Relaxed surfaces of MnS2 (R-3m)

Miller indices refer to the conventional cell with roughly a = 3.3 Å, c = 17.1 Å. A slab's termination, or an adsorbate's site, needn't be the most stable one. Unless it was free, the lattice is the bulk crystal's, which may come from another functional.

A (0001) slab (8 Mn and 16 S atoms), relaxed in r2SCAN+rVV10:
24
Lattice="3.3417 0 0 0 11.4906 0 0 0 22.7467" pbc="T T F"
S 1.671 2.868 7.129
S 1.671 8.613 7.129
S 0 5.741 7.184
S 0 11.486 7.184
Mn 0 1.943 8.474
Mn 1.671 4.763 8.488
Mn 0 7.688 8.474
Mn 1.671 10.508 8.488
S 1.671 0.966 9.779
S 0 3.837 9.829
S 1.671 6.711 9.779
S 0 9.583 9.829
S 1.671 4.784 12.918
S 1.671 10.529 12.918
S 0 1.91 12.968
S 0 7.656 12.968
Mn 1.671 0.933 14.272
Mn 0 3.859 14.259
Mn 1.671 6.679 14.272
Mn 0 9.604 14.259
S 0 0.008 15.617
S 1.671 2.881 15.563
S 0 5.754 15.617
S 1.671 8.626 15.563
